Relaxed surfaces of As2O5 (P41212)

Miller indices refer to the conventional cell with roughly a = 8.6 Å, c = 4.6 Å. A slab's termination, or an adsorbate's site, needn't be the most stable one. Unless it was free, the lattice is the bulk crystal's, which may come from another functional.

A (100) slab (16 As and 40 O atoms), relaxed in r2SCAN+rVV10 with the first 28 atoms held:
56
Lattice="4.6212 0 0 0 8.5761 0 0 0 30.6273" pbc="T T F"
O 3.123 2.105 11.228
O 1.155 0.482 11.508
As 0 7.735 11.867
O 3.558 6.302 12.354
As 3.466 1.851 12.877
O 0.092 2.959 13.039
O 3.808 0.202 13.13
O 1.968 4.49 13.209
O 1.064 7.247 13.3
As 2.311 6.139 13.462
O 2.219 2.014 13.985
As 1.155 3.447 14.472
O 0 4.77 14.831
O 2.653 6.393 15.111
O 0.342 2.183 15.516
O 2.311 3.806 15.796
As 3.466 5.129 16.155
O 4.529 6.562 16.643
As 0 2.437 17.165
O 3.374 1.329 17.327
O 4.279 4.086 17.419
O 1.498 8.374 17.497
O 2.402 5.617 17.588
As 1.155 6.725 17.75
O 1.247 2.274 18.273
As 2.311 0.841 18.761
O 3.466 8.094 19.12
O 0.813 6.471 19.399
O 2.851 4.923 6.361
O 0.668 2.114 6.838
As 3.493 5.061 7.807
O 0.014 6.412 7.973
As 0.135 2.211 8.338
O 3.383 1.275 8.716
O 4.254 3.892 8.784
O 1.51 8.311 8.891
O 2.389 5.543 9.108
As 1.16 6.711 9.209
O 1.216 2.204 9.678
As 2.335 0.877 10.158
O 3.459 8.072 10.537
O 0.77 6.42 10.822
O 3.081 2.156 19.806
O 1.148 0.504 20.09
As 0.024 7.699 20.469
O 3.526 6.372 20.949
As 3.47 1.866 21.418
O 0.079 3.034 21.519
O 3.821 0.265 21.736
O 1.944 4.685 21.843
O 1.072 7.301 21.911
As 2.445 6.365 22.289
O 2.325 2.164 22.654
As 1.183 3.515 22.821
O 2.979 6.462 23.789
O 0.541 3.653 24.266

A (100) slab (16 As and 40 O atoms), relaxed in r2SCAN+rVV10:
56
Lattice="4.6212 0 0 0 8.5761 0 0 0 30.9539" pbc="T T F"
O 2.739 6.124 6.637
O 1.774 0.195 7.186
O 0.753 2.73 7.71
As 2.364 7.194 7.749
As 1.537 1.495 8.334
O 3.661 8 8.606
O 1.21 6.615 8.943
O 3.002 2.071 9.206
O 1.01 0.594 9.723
As 0.105 7.62 9.972
O 3.679 6.157 10.423
As 3.416 1.722 10.845
O 0.029 2.855 11.032
O 3.712 0.061 11.148
O 1.925 4.424 11.203
O 1.16 7.235 11.413
As 2.366 6.041 11.496
O 2.186 1.922 11.971
As 1.127 3.335 12.465
O 4.603 4.648 12.851
O 2.672 6.264 13.154
O 0.319 2.056 13.501
O 2.288 3.679 13.794
As 3.454 4.98 14.19
O 4.524 6.404 14.699
As 0.001 2.281 15.156
O 3.384 1.164 15.328
O 4.263 3.922 15.435
O 1.514 8.21 15.519
O 2.393 5.452 15.625
As 1.155 6.569 15.798
O 1.253 2.116 16.255
As 2.322 0.692 16.764
O 3.489 7.967 17.159
O 0.837 6.345 17.453
O 3.104 1.976 17.8
O 1.174 0.36 18.102
As 0.028 7.623 18.489
O 3.591 6.21 18.983
As 3.41 1.753 19.457
O 4.616 2.947 19.541
O 3.852 0.136 19.751
O 2.064 4.349 19.806
O 1.126 7.143 19.922
As 2.361 6.01 20.108
O 2.097 1.869 20.531
As 1.051 3.332 20.982
O 0.145 4.882 21.231
O 2.774 6.359 21.748
O 4.566 2.327 22.01
O 2.115 3.712 22.348
As 4.24 5.783 22.62
As 3.412 2.906 23.204
O 0.403 7.018 23.244
O 4.003 4.483 23.768
O 3.038 1.836 24.317

A (201) slab (32 As and 80 O atoms), relaxed in r2SCAN+rVV10:
112
Lattice="8.5761 0 0 0 12.6084 0 0 0 28.5588" pbc="T T F"
O 2.255 11.929 6.917
O 1.342 5.921 8.201
O 8.531 9.222 8.253
O 7.097 9.128 8.402
O 4.286 4.23 8.543
As 1.874 12.073 8.462
O 0.185 12.568 8.666
As 3.36 2.219 8.987
O 4.037 6.759 9.06
O 6.513 6.411 9.209
As 2.303 6.648 9.252
O 2.824 0.508 9.447
As 5.08 5.336 9.478
O 2.116 8.347 9.471
O 7.079 1.359 9.617
O 1.979 10.733 9.553
O 6.547 4.04 9.78
As 6.773 8.018 9.752
As 0.785 9.45 9.906
O 2.089 2.949 10.076
As 7.936 12.465 10.218
O 4.551 2.074 10.369
O 8.046 10.717 10.409
As 6.185 2.562 10.475
O 8.272 8.042 10.518
O 5.524 8.721 10.622
O 2.189 5.855 10.821
O 4.826 5.326 11.195
O 0.505 0.596 11.253
O 6.488 12.312 11.359
O 1.275 9.396 11.661
As 1.879 3.056 11.753
O 0.224 3.459 11.801
O 3.71 7.613 12.017
O 6.396 2.544 12.148
O 4.074 10.12 12.079
As 3.367 5.863 12.155
O 2.997 4.07 12.478
As 5.084 8.638 12.47
As 2.436 10.211 12.545
O 2.272 11.885 12.543
O 6.345 7.329 12.676
O 2.146 1.702 12.769
O 6.541 9.761 12.769
As 6.743 11.427 12.808
O 7.15 4.899 12.916
As 0.893 0.394 13.017
O 1.943 6.266 13.24
As 7.737 3.179 13.262
O 8.386 11.531 13.265
O 8.164 1.457 13.565
O 4.41 5.61 13.653
As 6.074 5.958 13.661
O 5.679 12.282 13.798
O 2.172 9.382 14.007
O 4.756 8.607 14.235
O 0.468 3.815 14.324
O 6.46 3.04 14.552
O 1.391 0.14 14.761
As 1.786 6.464 14.897
O 0.122 6.811 14.905
O 3.876 10.964 14.994
O 4.098 0.89 15.293
O 6.231 6.156 15.319
As 3.449 9.243 15.297
As 5.181 12.028 15.542
O 2.862 7.523 15.643
As 2.455 0.995 15.751
O 2.252 2.661 15.79
O 6.434 10.72 15.79
O 2.057 5.093 15.883
O 6.56 0.537 16.016
As 6.724 2.211 16.013
As 0.796 3.783 16.089
O 7.285 8.352 16.081
As 7.655 6.559 16.404
O 2.108 9.878 16.411
O 8.362 2.302 16.48
O 7.998 4.809 16.542
O 4.512 8.962 16.757
As 6.167 9.366 16.805
O 5.563 3.026 16.898
O 2.2 0.11 17.2
O 4.793 11.825 17.306
O 0.538 7.096 17.364
O 6.477 6.566 17.737
O 1.236 3.701 17.936
O 3.984 4.38 18.04
As 1.897 9.859 18.084
O 3.758 1.705 18.15
O 0.263 10.348 18.19
As 3.648 12.565 18.34
O 6.377 9.472 18.483
As 5.073 2.972 18.653
As 2.484 4.404 18.807
O 2.259 8.381 18.779
O 2.791 11.062 18.941
O 6.267 1.689 19.006
O 6.404 4.074 19.088
As 0.792 7.085 19.08
O 7.112 11.913 19.112
As 6.591 5.774 19.307
O 2.225 6.011 19.349
O 8.325 5.663 19.498
As 7.648 10.203 19.572
O 4.473 12.462 19.893
O 8.575 8.192 20.016
As 6.162 0.348 20.097
O 2.809 3.294 20.157
O 4.243 3.199 20.305
O 5.63 6.501 20.358
O 6.543 0.493 21.642

A (111) slab (24 As and 60 O atoms), relaxed in r2SCAN+rVV10 with the first 35 atoms held:
84
Lattice="9.7419 0 0 2.1921 9.4921 0 0 0 26.361" pbc="T T F"
As 2.871 0.764 10.982
As 9.728 4.392 10.982
O 7.673 6.974 10.982
O 5.788 3.75 11.349
O 4.988 8.461 11.423
O 1.158 0.921 11.488
O 9.279 2.887 11.569
O 9.788 5.701 12.07
As 10.791 8.583 12.152
O 4.986 6.051 12.277
O 8.538 0.761 12.478
O 3.598 1.143 12.618
As 8.29 6.594 12.622
O 9.224 8.191 12.599
As 10.036 1.754 12.82
O 7.426 5.035 12.82
As 5.372 7.618 12.82
O 3.947 3.994 13.04
As 5.713 4.544 13.018
O 2.338 7.889 13.022
O 1.599 2.99 13.162
O 6.986 7.641 13.363
As 3.213 2.555 13.488
O 6.246 2.884 13.57
O 9.102 2.747 14.071
O 0.911 0.725 14.152
O 4.637 8.182 14.217
O 9.047 6.342 14.291
As 7.535 2.648 14.658
O 5.481 5.231 14.658
As 2.871 8.512 14.658
O 3.596 2.006 15.024
O 2.796 6.717 15.098
O 7.087 1.144 15.244
O 10.9 8.67 15.163
O 1.322 0.811 6.661
O 4.679 0.58 7.498
O 11.326 8.477 7.832
As 1.88 1.426 8.012
O 3.145 2.707 7.981
O 7.087 7.691 8.606
O 5.951 2.69 8.856
O 9.45 6.659 8.898
As 7.328 9.423 8.885
O 0.997 2.656 9.003
As 10.247 8.225 8.972
O 6.261 5.493 9.073
O 2.32 0.316 9.3
As 2.55 3.51 9.442
As 7.764 6.297 9.432
O 9.055 9.407 9.375
O 3.889 4.67 9.49
As 5.53 3.994 9.681
O 8.449 4.632 9.873
O 1.549 4.717 10.334
O 4.615 0.412 10.453
O 11.122 8.119 10.546
O 3.114 2.539 10.729
O 7.631 3.969 15.761
As 8.655 6.799 15.869
O 2.868 4.251 16.107
As 6.08 4.831 16.192
O 8.564 8.449 16.203
O 3.587 8.859 16.288
As 7.89 0.088 16.526
O 5.377 3.293 16.521
As 3.241 5.852 16.492
O 7.16 6.25 16.546
As 3.577 2.596 16.747
O 9.225 1.245 16.787
O 1.842 2.178 16.844
O 9.882 6.071 16.799
O 4.222 0.929 17.013
O 4.872 5.878 17.044
As 1.061 0.711 17.358
O 6.92 1.028 17.736
O 10.697 8.483 17.819
O 2.491 6.306 17.947
As 5.317 0.751 18.345
As 10.555 6.851 18.347
O 3.728 2.916 18.549
O 1.302 0.307 18.887
O 4.994 2.42 19.025
O 7.38 8.917 19.239
